Relaxed surfaces of La2NiIrO6 (P21/c)

Miller indices refer to the conventional cell with roughly a = 5.6 Å, b = 5.8 Å, c = 9.7 Å, beta = 124.8°. A slab's termination, or an adsorbate's site, needn't be the most stable one. Unless it was free, the lattice is the bulk crystal's, which may come from another functional.

A (011) slab with O2H added as an adsorbate (1 H, 8 Ir, 16 La, 8 Ni and 50 O atoms, net moment 7 μB), relaxed in r2SCAN+U with the first 22 atoms held:
83
Lattice="5.5144 9.6899 0 -11.1527 0 0 0 0 24.8494" pbc="T T F"
Ni -5.562 9.61 6.977
Ni -3.089 5.05 7.197
O 0.979 3.827 7.342
O -4.558 3.883 7.309
O -3.637 6.751 7.458
La -3.123 1.785 7.565
La -8.386 2.077 7.595
O 4.403 8.365 7.595
O -0.722 1.499 7.718
O -3.845 9.575 7.661
O 2.437 6.456 7.776
O -1.189 8.28 7.837
O 1.69 9.312 7.819
O -6.062 1.624 7.864
O -1.812 4.006 8.032
La -6.013 6.164 8
La 0.13 6.284 8.012
O -7.274 4.115 8.225
Ir -2.888 8.063 8.734
Ir -0.113 3.144 8.765
Ir 2.769 8.046 8.815
Ir -5.61 3.214 8.93
La -5.548 0.032 9.622
O -3.925 2.193 9.629
O -9.574 2.262 9.564
La 0.016 0.157 9.868
O 0.345 4.784 9.889
O -5.067 4.897 9.911
O -1.831 6.711 9.933
O 1.082 7.558 9.948
O -4.553 7.736 9.934
O -7.274 6.779 10.048
O -2.363 9.518 10.045
O 3.22 9.541 10.138
La -8.42 4.649 10.3
O -1.173 2.483 10.414
O -6.718 2.567 10.445
La -2.739 4.55 10.365
Ni -8.371 1.519 11.154
Ni -2.837 1.495 11.204
Ni -0.143 6.332 11.183
Ni -5.565 6.382 11.173
O -4.505 0.434 11.883
O -10.036 0.524 11.917
La 2.672 8.09 12.016
La -2.953 8.154 11.969
O -8.899 3.187 12.159
O -3.355 3.195 12.317
O 1.56 5.928 12.287
O -1.268 4.992 12.387
O -6.723 5.145 12.433
O -6.082 7.906 12.437
La -0.063 2.891 12.545
O -3.856 5.997 12.482
O -0.621 7.812 12.473
La -5.705 2.926 12.682
O -1.638 0.744 12.761
O -7.304 0.822 12.757
Ir -0.083 9.512 13.441
Ir -8.466 4.655 13.493
Ir -5.585 9.536 13.545
Ir -2.787 4.634 13.637
O 1.598 8.635 14.137
La -5.891 6.466 14.336
O -3.906 8.662 14.325
La 0.359 6.558 14.396
O -5.072 1.413 14.47
O 0.66 1.494 14.513
O -7.362 3.401 14.489
O 0.91 4.294 14.471
O -1.719 3.184 14.561
O -4.365 4.448 14.585
O 2.974 6.232 14.588
La -2.757 0.957 14.76
La -8.156 1.259 14.886
O -2.002 5.959 14.899
O 4.459 8.835 14.954
Ni -2.59 7.661 15.139
O -1.149 8.865 15.053
Ni -0.021 3.023 15.599
O -9.286 1.752 17.261
O 0.703 2.659 17.277
H -8.916 1.961 18.125

A (011) slab with O2H added as an adsorbate (1 H, 8 Ir, 16 La, 8 Ni and 50 O atoms, net moment 7 μB), relaxed in r2SCAN+U with the first 22 atoms held:
83
Lattice="5.5144 9.6899 0 -11.1527 0 0 0 0 24.8494" pbc="T T F"
Ni -5.562 9.61 6.977
Ni -3.089 5.05 7.197
O 0.979 3.827 7.342
O -4.558 3.883 7.309
O -3.637 6.751 7.458
La -3.123 1.785 7.565
La -8.386 2.077 7.595
O 4.403 8.365 7.595
O -0.722 1.499 7.718
O -3.845 9.575 7.661
O 2.437 6.456 7.776
O -1.189 8.28 7.837
O 1.69 9.312 7.819
O -6.062 1.624 7.864
O -1.812 4.006 8.032
La -6.013 6.164 8
La 0.13 6.284 8.012
O -7.274 4.115 8.225
Ir -2.888 8.063 8.734
Ir -0.113 3.144 8.765
Ir 2.769 8.046 8.815
Ir -5.61 3.214 8.93
La -5.542 0.03 9.621
O -3.928 2.182 9.625
O -9.575 2.264 9.565
La 0.003 0.151 9.873
O 0.35 4.781 9.89
O -5.08 4.903 9.906
O -1.825 6.717 9.93
O -4.559 7.736 9.922
O 1.088 7.554 9.954
O -2.362 9.524 10.037
O -7.279 6.781 10.051
O 3.211 9.539 10.147
La -2.747 4.554 10.335
La -8.413 4.651 10.315
O -1.175 2.478 10.415
O -6.717 2.572 10.448
Ni -8.375 1.522 11.144
Ni -2.844 1.496 11.221
Ni -0.14 6.326 11.188
Ni -5.572 6.389 11.171
O -4.511 0.426 11.885
O -10.034 0.534 11.913
La -2.942 8.144 11.949
La 2.661 8.105 12.036
O -8.901 3.177 12.176
O -3.399 3.228 12.248
O 1.55 5.909 12.323
O -1.279 4.989 12.36
O -6.775 5.133 12.442
O -6.088 7.915 12.423
La -0.07 2.884 12.53
O -3.886 6.025 12.453
O -0.617 7.8 12.478
O -7.284 0.819 12.741
La -5.709 2.923 12.702
O -1.642 0.733 12.793
Ir -8.492 4.626 13.539
Ir -5.572 9.533 13.545
Ir -0.066 9.498 13.452
Ir -2.826 4.639 13.58
O 1.595 8.608 14.166
La -5.914 6.462 14.327
O -3.859 8.689 14.296
O -1.79 3.18 14.427
La 0.355 6.535 14.409
O -5.076 1.395 14.484
O 0.674 1.496 14.527
O -7.398 3.359 14.533
O -4.41 4.445 14.524
O 0.914 4.259 14.612
O 2.958 6.194 14.64
La -8.118 1.2 14.815
La -2.707 0.926 14.892
O -2.03 5.933 14.872
O 4.487 8.786 14.941
Ni -2.592 7.634 15.127
O -1.132 8.825 15.065
Ni -0.18 2.967 15.535
O -1.296 1.999 16.761
O -0.478 1.11 17.596
H -0.683 1.473 18.466

A (011) slab with O2H added as an adsorbate (1 H, 8 Ir, 16 La, 8 Ni and 50 O atoms, net moment 9 μB), relaxed in r2SCAN+U with the first 22 atoms held:
83
Lattice="5.5144 9.6899 0 -11.1527 0 0 0 0 24.8494" pbc="T T F"
Ni -5.562 9.61 6.977
Ni -3.089 5.05 7.197
O 0.979 3.827 7.342
O -4.558 3.883 7.309
O -3.637 6.751 7.458
La -3.123 1.785 7.565
La -8.386 2.077 7.595
O 4.403 8.365 7.595
O -0.722 1.499 7.718
O -3.845 9.575 7.661
O 2.437 6.456 7.776
O -1.189 8.28 7.837
O 1.69 9.312 7.819
O -6.062 1.624 7.864
O -1.812 4.006 8.032
La -6.013 6.164 8
La 0.13 6.284 8.012
O -7.274 4.115 8.225
Ir -2.888 8.063 8.734
Ir -0.113 3.144 8.765
Ir 2.769 8.046 8.815
Ir -5.61 3.214 8.93
La -5.534 0.04 9.639
O -3.93 2.178 9.623
O -9.575 2.262 9.563
La -0.008 0.158 9.887
O 0.353 4.785 9.883
O -5.079 4.906 9.902
O -1.836 6.721 9.917
O -4.541 7.74 9.903
O -7.273 6.786 10.048
O 1.086 7.557 9.95
O -2.357 9.52 10.04
O 3.205 9.535 10.151
La -2.748 4.549 10.349
La -8.409 4.653 10.317
O -1.173 2.474 10.41
O -6.713 2.573 10.451
Ni -8.374 1.526 11.146
Ni -2.848 1.496 11.224
Ni -0.136 6.326 11.189
Ni -5.566 6.392 11.166
O -4.506 0.422 11.892
O -10.031 0.542 11.914
La -2.938 8.147 11.965
La 2.671 8.102 12.052
O -8.906 3.182 12.177
O -3.403 3.212 12.245
O -1.268 5.004 12.334
O 1.552 5.915 12.317
O -6.786 5.142 12.434
O -3.892 6.029 12.434
O -6.075 7.928 12.409
La -0.078 2.901 12.529
O -0.615 7.81 12.473
O -7.285 0.825 12.742
La -5.699 2.943 12.721
O -1.642 0.743 12.791
Ir -8.496 4.635 13.537
Ir -5.574 9.542 13.545
Ir -0.068 9.506 13.457
Ir -2.829 4.646 13.573
O 1.59 8.614 14.172
La -5.892 6.449 14.321
O -3.861 8.694 14.292
O -1.791 3.198 14.419
La 0.336 6.542 14.405
O -5.077 1.401 14.49
O 0.662 1.507 14.53
O -7.412 3.368 14.536
O -4.45 4.482 14.518
O 0.914 4.27 14.612
O 2.958 6.204 14.623
La -8.13 1.205 14.811
La -2.712 0.94 14.888
O -2.035 5.95 14.869
O 4.483 8.795 14.932
Ni -2.599 7.64 15.144
O -1.141 8.837 15.064
Ni -0.189 2.985 15.537
O -1.331 2.048 16.759
O -0.519 1.171 17.614
H -0.724 1.553 18.478

A (011) slab with O2H added as an adsorbate (1 H, 8 Ir, 16 La, 8 Ni and 50 O atoms, net moment 5 μB), relaxed in r2SCAN+U with the first 22 atoms held:
83
Lattice="5.5144 9.6899 0 -11.1527 0 0 0 0 24.8494" pbc="T T F"
Ni -5.562 9.61 6.977
Ni -3.089 5.05 7.197
O 0.979 3.827 7.342
O -4.558 3.883 7.309
O -3.637 6.751 7.458
La -3.123 1.785 7.565
La -8.386 2.077 7.595
O 4.403 8.365 7.595
O -0.722 1.499 7.718
O -3.845 9.575 7.661
O 2.437 6.456 7.776
O -1.189 8.28 7.837
O 1.69 9.312 7.819
O -6.062 1.624 7.864
O -1.812 4.006 8.032
La -6.013 6.164 8
La 0.13 6.284 8.012
O -7.274 4.115 8.225
Ir -2.888 8.063 8.734
Ir -0.113 3.144 8.765
Ir 2.769 8.046 8.815
Ir -5.61 3.214 8.93
La -5.543 0.03 9.619
O -3.929 2.18 9.627
O -9.576 2.26 9.564
La 0.006 0.151 9.874
O 0.35 4.782 9.886
O -5.088 4.902 9.911
O -1.824 6.718 9.93
O -4.562 7.737 9.918
O 1.089 7.553 9.956
O -2.359 9.521 10.041
O -7.281 6.783 10.052
O 3.212 9.538 10.152
La -2.754 4.557 10.343
La -8.417 4.651 10.305
O -1.177 2.481 10.412
O -6.717 2.57 10.447
Ni -8.373 1.515 11.151
Ni -2.838 1.497 11.219
Ni -0.142 6.318 11.188
Ni -5.574 6.401 11.171
O -4.504 0.428 11.89
O -10.026 0.524 11.911
La -2.934 8.134 11.951
La 2.657 8.096 12.03
O -8.904 3.178 12.153
O -3.391 3.217 12.264
O -1.285 4.992 12.345
O 1.541 5.9 12.325
O -3.909 6.024 12.422
O -6.099 7.93 12.433
La -0.08 2.875 12.533
O -6.803 5.143 12.45
O -0.602 7.792 12.484
O -7.271 0.822 12.748
La -5.704 2.934 12.691
O -1.603 0.765 12.8
Ir -8.515 4.601 13.531
Ir -0.054 9.491 13.451
Ir -2.825 4.648 13.588
Ir -5.54 9.537 13.558
O 1.614 8.609 14.165
La -5.932 6.454 14.322
O -3.838 8.676 14.29
La 0.356 6.528 14.413
O -5.104 1.398 14.489
O -10.32 1.455 14.547
O -1.786 3.252 14.457
O -7.386 3.366 14.52
O -4.422 4.466 14.518
O 0.866 4.213 14.557
O 2.928 6.162 14.652
La -2.709 0.949 14.873
La -8.018 1.189 14.868
O -2.028 5.941 14.865
O 4.508 8.793 14.947
Ni -2.583 7.634 15.14
O -1.091 8.789 15.079
Ni -0.073 2.893 15.456
O -0.933 1.702 16.559
O -2.146 2.325 17.149
H -2.026 2.054 18.068

A (011) slab with O2H added as an adsorbate (1 H, 8 Ir, 16 La, 8 Ni and 50 O atoms, net moment 7 μB), relaxed in r2SCAN+U with the first 22 atoms held:
83
Lattice="5.5144 9.6899 0 -11.1527 0 0 0 0 24.8494" pbc="T T F"
Ni -5.562 9.61 6.977
Ni -3.089 5.05 7.197
O 0.979 3.827 7.342
O -4.558 3.883 7.309
O -3.637 6.751 7.458
La -3.123 1.785 7.565
La -8.386 2.077 7.595
O 4.403 8.365 7.595
O -0.722 1.499 7.718
O -3.845 9.575 7.661
O 2.437 6.456 7.776
O -1.189 8.28 7.837
O 1.69 9.312 7.819
O -6.062 1.624 7.864
O -1.812 4.006 8.032
La -6.013 6.164 8
La 0.13 6.284 8.012
O -7.274 4.115 8.225
Ir -2.888 8.063 8.734
Ir -0.113 3.144 8.765
Ir 2.769 8.046 8.815
Ir -5.61 3.214 8.93
La -5.542 0.029 9.621
O -3.928 2.182 9.626
O -9.575 2.264 9.566
La 0.005 0.151 9.874
O 0.352 4.781 9.889
O -5.079 4.902 9.907
O -1.824 6.717 9.929
O -4.559 7.736 9.922
O 1.088 7.554 9.954
O -2.363 9.524 10.037
O -7.28 6.78 10.051
O 3.214 9.538 10.147
La -2.744 4.554 10.334
La -8.414 4.651 10.316
O -1.174 2.478 10.415
O -6.719 2.574 10.447
Ni -8.376 1.522 11.142
Ni -2.841 1.494 11.221
Ni -0.137 6.325 11.188
Ni -5.573 6.389 11.169
O -4.509 0.426 11.882
O -10.034 0.535 11.92
La -2.94 8.141 11.947
La 2.664 8.109 12.04
O -8.902 3.174 12.183
O -3.393 3.227 12.248
O 1.55 5.911 12.325
O -1.276 4.989 12.353
O -6.779 5.134 12.443
O -3.885 6.022 12.448
O -6.087 7.913 12.422
La -0.073 2.877 12.531
O -0.613 7.799 12.477
O -7.277 0.819 12.729
La -5.701 2.928 12.693
O -1.64 0.73 12.795
Ir -0.063 9.499 13.448
Ir -8.493 4.628 13.541
Ir -5.572 9.527 13.549
Ir -2.82 4.64 13.578
O 1.598 8.615 14.169
La -5.912 6.457 14.325
O -3.855 8.687 14.292
O -1.771 3.184 14.413
La 0.358 6.54 14.408
O -5.092 1.401 14.477
O 0.676 1.483 14.55
O -7.39 3.369 14.532
O -4.403 4.446 14.521
O 0.909 4.258 14.617
O 2.957 6.197 14.642
La -8.108 1.207 14.796
La -2.709 0.936 14.91
O -2.026 5.935 14.87
O 4.496 8.775 14.947
Ni -2.587 7.636 15.126
O -1.13 8.827 15.062
Ni -0.184 2.964 15.534
O -1.118 1.755 16.745
O -2.383 2.37 17.208
H -2.4 2.042 18.116

A (011) slab with O2H added as an adsorbate (1 H, 8 Ir, 16 La, 8 Ni and 50 O atoms, net moment 7 μB), relaxed in r2SCAN+U with the first 22 atoms held:
83
Lattice="5.5144 9.6899 0 -11.1527 0 0 0 0 24.8494" pbc="T T F"
Ni -5.562 9.61 6.977
Ni -3.089 5.05 7.197
O 0.979 3.827 7.342
O -4.558 3.883 7.309
O -3.637 6.751 7.458
La -3.123 1.785 7.565
La -8.386 2.077 7.595
O 4.403 8.365 7.595
O -0.722 1.499 7.718
O -3.845 9.575 7.661
O 2.437 6.456 7.776
O -1.189 8.28 7.837
O 1.69 9.312 7.819
O -6.062 1.624 7.864
O -1.812 4.006 8.032
La -6.013 6.164 8
La 0.13 6.284 8.012
O -7.274 4.115 8.225
Ir -2.888 8.063 8.734
Ir -0.113 3.144 8.765
Ir 2.769 8.046 8.815
Ir -5.61 3.214 8.93
La -5.54 0.032 9.62
O -3.928 2.183 9.626
O -9.575 2.264 9.564
La -0.001 0.148 9.863
O 0.35 4.779 9.891
O -5.084 4.904 9.911
O -1.826 6.715 9.929
O -4.559 7.734 9.927
O 1.088 7.553 9.953
O -2.356 9.521 10.038
O -7.277 6.786 10.053
O 3.206 9.538 10.148
La -2.752 4.553 10.339
La -8.413 4.655 10.308
O -1.178 2.478 10.411
O -6.719 2.568 10.445
Ni -8.375 1.517 11.146
Ni -2.84 1.495 11.222
Ni -0.139 6.321 11.19
Ni -5.573 6.392 11.182
O -4.517 0.44 11.893
O -10.033 0.513 11.885
La -2.932 8.144 11.954
La 2.657 8.098 12.033
O -8.891 3.187 12.161
O -3.398 3.217 12.26
O 1.55 5.906 12.322
O -1.284 4.986 12.354
O -6.771 5.136 12.445
La -0.057 2.896 12.516
O -3.884 6.024 12.461
O -0.604 7.793 12.479
O -6.098 7.904 12.462
La -5.718 2.927 12.694
O -1.631 0.723 12.792
O -7.289 0.817 12.751
Ir -8.491 4.627 13.535
Ir -5.541 9.539 13.535
Ir -0.068 9.491 13.45
Ir -2.819 4.635 13.586
O 1.606 8.609 14.157
La -5.911 6.452 14.345
O -3.83 8.71 14.304
O 0.748 1.504 14.447
O -1.774 3.183 14.437
La 0.365 6.532 14.429
O -5.132 1.399 14.494
O -7.398 3.364 14.531
O -4.404 4.44 14.528
O 0.911 4.256 14.602
O 2.964 6.199 14.636
La -2.741 0.954 14.857
La -8.054 1.191 14.864
O -2.019 5.931 14.867
O 4.57 8.839 15.02
Ni -2.592 7.625 15.134
O -1.108 8.792 15.069
Ni -0.138 2.9 15.516
H -0.317 0.012 16.446
O -1.133 1.719 16.647
O -0.21 0.701 17.149

A (011) slab (8 Ir, 16 La, 8 Ni and 48 O atoms, net moment 8 μB), relaxed in r2SCAN+U with the first 22 atoms held:
80
Lattice="5.5144 9.6899 0 -11.1527 0 0 0 0 24.8494" pbc="T T F"
Ni -5.562 9.61 6.977
Ni -3.089 5.05 7.197
O 0.979 3.827 7.342
O -4.558 3.883 7.309
O -3.637 6.751 7.458
La -3.123 1.785 7.565
La -8.386 2.077 7.595
O 4.403 8.365 7.595
O -0.722 1.499 7.718
O -3.845 9.575 7.661
O 2.437 6.456 7.776
O -1.189 8.28 7.837
O 1.69 9.312 7.819
O -6.062 1.624 7.864
O -1.812 4.006 8.032
La -6.013 6.164 8
La 0.13 6.284 8.012
O -7.274 4.115 8.225
Ir -2.888 8.063 8.734
Ir -0.113 3.144 8.765
Ir 2.769 8.046 8.815
Ir -5.61 3.214 8.93
La -5.547 0.027 9.623
O -3.924 2.194 9.627
O -9.569 2.278 9.566
La 0.013 0.142 9.87
O 0.347 4.773 9.902
O -5.072 4.901 9.911
O -1.824 6.708 9.927
O 1.085 7.549 9.947
O -4.554 7.728 9.93
O -7.275 6.779 10.047
O -2.363 9.524 10.033
O 3.219 9.542 10.136
La -8.408 4.645 10.323
O -1.176 2.477 10.415
La -2.745 4.562 10.364
O -6.711 2.586 10.459
Ni -8.363 1.535 11.132
Ni -2.855 1.493 11.213
Ni -0.145 6.324 11.19
Ni -5.571 6.381 11.183
O -4.508 0.417 11.862
O -10.016 0.581 11.881
La 2.69 8.084 12.007
La -2.982 8.166 11.951
O -8.912 3.175 12.211
O -3.372 3.225 12.288
O 1.553 5.92 12.312
O -1.225 4.954 12.444
O -6.776 5.143 12.43
O -3.817 5.992 12.433
O -6.076 7.917 12.424
La -0.064 2.824 12.476
O -0.652 7.815 12.45
O -7.288 0.826 12.722
La -5.696 2.958 12.719
O -1.654 0.755 12.761
Ir -0.079 9.511 13.424
Ir -8.472 4.656 13.545
Ir -5.578 9.566 13.548
Ir -2.815 4.638 13.63
O 1.584 8.611 14.119
O -3.904 8.663 14.338
La -5.926 6.592 14.379
La 0.33 6.578 14.372
O -5.047 1.394 14.452
O -7.396 3.371 14.531
O -1.85 3.158 14.607
O -4.409 4.493 14.551
O 2.967 6.244 14.605
O 0.598 1.536 14.682
O 1.027 4.356 14.737
La -2.696 0.819 14.818
La -8.196 1.214 14.753
O -2.009 5.94 14.914
O 4.442 8.804 15.041
O -1.147 8.856 15.041
Ni -2.593 7.649 15.131
Ni -0.159 3.136 15.385

A (011) slab with OH added as an adsorbate (1 H, 8 Ir, 16 La, 8 Ni and 49 O atoms, net moment 7 μB), relaxed in r2SCAN+U with the first 22 atoms held:
82
Lattice="5.5144 9.6899 0 -11.1527 0 0 0 0 24.8494" pbc="T T F"
Ni -5.562 9.61 6.977
Ni -3.089 5.05 7.197
O 0.979 3.827 7.342
O -4.558 3.883 7.309
O -3.637 6.751 7.458
La -3.123 1.785 7.565
La -8.386 2.077 7.595
O 4.403 8.365 7.595
O -0.722 1.499 7.718
O -3.845 9.575 7.661
O 2.437 6.456 7.776
O -1.189 8.28 7.837
O 1.69 9.312 7.819
O -6.062 1.624 7.864
O -1.812 4.006 8.032
La -6.013 6.164 8
La 0.13 6.284 8.012
O -7.274 4.115 8.225
Ir -2.888 8.063 8.734
Ir -0.113 3.144 8.765
Ir 2.769 8.046 8.815
Ir -5.61 3.214 8.93
La -5.547 0.026 9.634
O -3.93 2.187 9.625
O -9.58 2.263 9.568
La 0.004 0.129 9.867
O 0.354 4.764 9.905
O -5.089 4.898 9.925
O -1.824 6.692 9.902
O 1.089 7.554 9.943
O -4.549 7.729 9.941
O -2.367 9.514 10.049
O -7.269 6.796 10.052
O 3.208 9.529 10.155
La -8.403 4.663 10.308
O -1.18 2.476 10.405
O -6.726 2.573 10.437
La -2.757 4.554 10.363
Ni -8.381 1.534 11.13
Ni -2.85 1.496 11.199
Ni -0.143 6.323 11.169
Ni -5.574 6.399 11.201
O -4.516 0.461 11.907
O -10.053 0.584 11.906
La 2.7 8.063 12.039
La -2.951 8.154 11.993
O -8.888 3.208 12.184
O -3.373 3.175 12.309
O 1.54 5.934 12.297
La -0.031 2.894 12.44
O -1.247 4.966 12.38
O -6.792 5.159 12.395
O -3.848 5.985 12.433
O -0.619 7.835 12.395
O -6.06 7.953 12.463
O -1.636 0.796 12.743
O -7.293 0.865 12.708
La -5.728 2.996 12.671
Ir -0.12 9.511 13.421
Ir -8.476 4.699 13.534
Ir -2.821 4.658 13.606
Ir -5.578 9.616 13.557
O 1.561 8.645 14.122
O -3.845 8.833 14.202
La 0.275 6.625 14.382
O -5.2 1.424 14.485
O -7.392 3.429 14.524
O -4.405 4.422 14.523
La -5.884 6.56 14.459
O 0.68 1.57 14.614
O -1.808 3.206 14.606
O 2.961 6.291 14.585
La -2.857 0.994 14.679
O 1.014 4.405 14.707
O -2.029 6.043 14.747
La -8.05 1.223 14.809
O 4.427 8.941 14.946
O -1.202 8.783 15.011
Ni -2.816 7.656 15.343
Ni -0.104 3.124 15.361
O -4.299 6.893 16.324
H -3.991 6.037 16.64

A (011) slab with O added as an adsorbate (8 Ir, 16 La, 8 Ni and 49 O atoms, net moment 8 μB), relaxed in r2SCAN+U with the first 22 atoms held:
81
Lattice="5.5144 9.6899 0 -11.1527 0 0 0 0 24.8494" pbc="T T F"
Ni -5.562 9.61 6.977
Ni -3.089 5.05 7.197
O 0.979 3.827 7.342
O -4.558 3.883 7.309
O -3.637 6.751 7.458
La -3.123 1.785 7.565
La -8.386 2.077 7.595
O 4.403 8.365 7.595
O -0.722 1.499 7.718
O -3.845 9.575 7.661
O 2.437 6.456 7.776
O -1.189 8.28 7.837
O 1.69 9.312 7.819
O -6.062 1.624 7.864
O -1.812 4.006 8.032
La -6.013 6.164 8
La 0.13 6.284 8.012
O -7.274 4.115 8.225
Ir -2.888 8.063 8.734
Ir -0.113 3.144 8.765
Ir 2.769 8.046 8.815
Ir -5.61 3.214 8.93
La -5.54 0.023 9.649
O -3.93 2.186 9.624
O -9.59 2.255 9.572
La -0.005 0.123 9.864
O 0.353 4.757 9.909
O -5.101 4.892 9.941
O -1.83 6.686 9.891
O 1.089 7.555 9.932
O -4.549 7.732 9.95
O -7.26 6.813 10.056
O -2.366 9.502 10.059
O 3.202 9.504 10.178
La -8.403 4.678 10.296
O -1.184 2.474 10.39
O -6.745 2.56 10.412
La -2.766 4.545 10.361
Ni -8.396 1.526 11.123
Ni -2.834 1.485 11.178
Ni -0.135 6.336 11.157
Ni -5.58 6.41 11.229
O -4.512 0.52 11.938
O -10.074 0.569 11.914
La -2.92 8.124 12.002
La 2.756 8.037 12.111
O -8.865 3.222 12.193
O -1.254 4.99 12.315
O -6.839 5.166 12.315
O 1.523 5.952 12.282
La -0.008 2.961 12.405
O -3.344 3.103 12.36
O -3.868 5.951 12.408
O -0.585 7.861 12.369
La -5.758 3.034 12.605
O -6.014 7.949 12.579
O -1.588 0.819 12.715
O -7.303 0.883 12.687
Ir -0.147 9.532 13.413
Ir 2.673 4.76 13.521
Ir -2.801 4.682 13.578
Ir -5.561 9.647 13.575
O 1.557 8.715 14.126
O -3.824 8.921 14.128
La 0.277 6.699 14.419
La -3.001 1.228 14.511
O -5.325 1.485 14.471
O 0.744 1.641 14.509
O -7.353 3.52 14.509
O -4.351 4.319 14.512
O 2.951 6.374 14.534
O -1.723 3.271 14.578
O -2.06 6.149 14.615
La -5.788 6.388 14.633
O 1.046 4.484 14.738
La -7.981 1.27 14.82
O -1.227 8.798 14.99
O 4.475 9.215 14.964
Ni -0.033 3.153 15.349
Ni -2.947 7.665 15.35
O -4.462 7.053 16.157

A (011) slab with O2H added as an adsorbate (1 H, 8 Ir, 16 La, 8 Ni and 50 O atoms, net moment 7 μB), relaxed in r2SCAN+U with the first 22 atoms held:
83
Lattice="5.5144 9.6899 0 -11.1527 0 0 0 0 24.8494" pbc="T T F"
Ni -5.562 9.61 6.977
Ni -3.089 5.05 7.197
O 0.979 3.827 7.342
O -4.558 3.883 7.309
O -3.637 6.751 7.458
La -3.123 1.785 7.565
La -8.386 2.077 7.595
O 4.403 8.365 7.595
O -0.722 1.499 7.718
O -3.845 9.575 7.661
O 2.437 6.456 7.776
O -1.189 8.28 7.837
O 1.69 9.312 7.819
O -6.062 1.624 7.864
O -1.812 4.006 8.032
La -6.013 6.164 8
La 0.13 6.284 8.012
O -7.274 4.115 8.225
Ir -2.888 8.063 8.734
Ir -0.113 3.144 8.765
Ir 2.769 8.046 8.815
Ir -5.61 3.214 8.93
La -5.556 0.034 9.627
O -3.915 2.211 9.625
O -9.579 2.262 9.576
La 0.024 0.134 9.875
O 0.353 4.763 9.909
O -5.087 4.899 9.914
O -1.823 6.688 9.902
O 1.084 7.556 9.937
O -4.55 7.727 9.936
O -7.275 6.785 10.045
O -2.368 9.509 10.055
O 3.225 9.544 10.141
La -8.406 4.652 10.305
O -1.171 2.492 10.414
O -6.721 2.57 10.448
La -2.763 4.558 10.373
Ni -8.367 1.516 11.164
Ni -2.833 1.513 11.2
Ni -0.138 6.325 11.158
Ni -5.581 6.404 11.168
O -4.497 0.5 11.861
O -10.038 0.554 11.927
La -2.937 8.138 12.021
La 2.657 8.077 12.006
O -8.876 3.205 12.178
O 1.544 5.921 12.29
La -0.016 2.907 12.445
O -3.361 3.201 12.356
O -1.242 5.003 12.437
O -6.765 5.177 12.426
O -3.854 5.956 12.377
O -0.582 7.851 12.372
O -6.109 7.971 12.417
La -5.733 2.974 12.691
O -7.325 0.821 12.763
O -1.606 0.868 12.761
Ir -0.081 9.529 13.386
Ir -8.466 4.69 13.535
Ir -2.827 4.704 13.632
Ir -5.594 9.586 13.553
O 1.596 8.649 14.09
O -4.027 8.439 14.186
La -5.875 6.553 14.337
La 0.263 6.62 14.359
O -5.149 1.441 14.46
O -7.389 3.433 14.539
O 0.684 1.539 14.589
O -4.415 4.518 14.562
O 2.977 6.292 14.567
La -2.835 1 14.693
O -1.824 3.259 14.669
O 1.005 4.39 14.678
O -2.102 6.15 14.805
La -8.052 1.207 14.952
O -1.085 8.824 14.956
O 4.427 8.914 14.957
Ni -0.097 3.093 15.355
Ni -2.676 7.841 15.454
O -3.284 9.245 16.694
O -7.683 0.195 17.427
H -8.147 0.453 18.232

A (011) slab with O2H added as an adsorbate (1 H, 8 Ir, 16 La, 8 Ni and 50 O atoms, net moment 5 μB), relaxed in r2SCAN+U with the first 22 atoms held:
83
Lattice="5.5144 9.6899 0 -11.1527 0 0 0 0 24.8494" pbc="T T F"
Ni -5.562 9.61 6.977
Ni -3.089 5.05 7.197
O 0.979 3.827 7.342
O -4.558 3.883 7.309
O -3.637 6.751 7.458
La -3.123 1.785 7.565
La -8.386 2.077 7.595
O 4.403 8.365 7.595
O -0.722 1.499 7.718
O -3.845 9.575 7.661
O 2.437 6.456 7.776
O -1.189 8.28 7.837
O 1.69 9.312 7.819
O -6.062 1.624 7.864
O -1.812 4.006 8.032
La -6.013 6.164 8
La 0.13 6.284 8.012
O -7.274 4.115 8.225
Ir -2.888 8.063 8.734
Ir -0.113 3.144 8.765
Ir 2.769 8.046 8.815
Ir -5.61 3.214 8.93
La -5.553 0.026 9.63
O -3.924 2.195 9.625
O -9.579 2.261 9.563
La 0.007 0.139 9.855
O 0.346 4.764 9.903
O -5.08 4.902 9.923
O -1.827 6.687 9.897
O 1.088 7.552 9.934
O -4.547 7.734 9.953
O -2.372 9.518 10.048
O -7.263 6.796 10.055
O 3.214 9.532 10.151
La -8.409 4.658 10.3
O -1.177 2.478 10.415
O -6.729 2.572 10.435
La -2.753 4.557 10.376
Ni -8.388 1.533 11.14
Ni -2.847 1.497 11.212
Ni -0.136 6.319 11.158
Ni -5.569 6.402 11.201
O -4.521 0.491 11.878
O -10.086 0.593 11.904
La 2.705 8.057 12.03
La -2.955 8.172 11.998
O -8.913 3.204 12.164
O -3.363 3.204 12.304
O 1.543 5.922 12.282
O -0.611 7.837 12.338
O -1.239 4.992 12.448
O -6.794 5.128 12.372
La -0.048 2.882 12.463
O -3.848 5.995 12.496
O -6.048 7.939 12.523
O -7.287 0.87 12.714
La -5.719 2.952 12.665
O -1.696 0.73 12.781
Ir -0.104 9.491 13.374
Ir -8.486 4.675 13.516
Ir -5.564 9.63 13.579
Ir -2.809 4.649 13.665
O 1.573 8.615 14.097
O -3.778 8.959 14.171
La -5.899 6.405 14.409
La 0.236 6.589 14.366
O -5.226 1.358 14.51
O -7.394 3.408 14.503
O -4.419 4.366 14.532
O 0.694 1.577 14.606
O -1.812 3.155 14.607
O 2.95 6.265 14.575
La -2.848 0.926 14.734
O 1.008 4.382 14.685
La -8.006 1.177 14.872
O -1.201 8.656 14.896
O -2.015 5.922 14.955
O 4.543 8.944 15.066
Ni -2.814 7.63 15.166
Ni -0.111 3.118 15.377
O -4.281 7.06 16.149
H -5.384 8.635 16.258
O -4.667 8.276 16.851
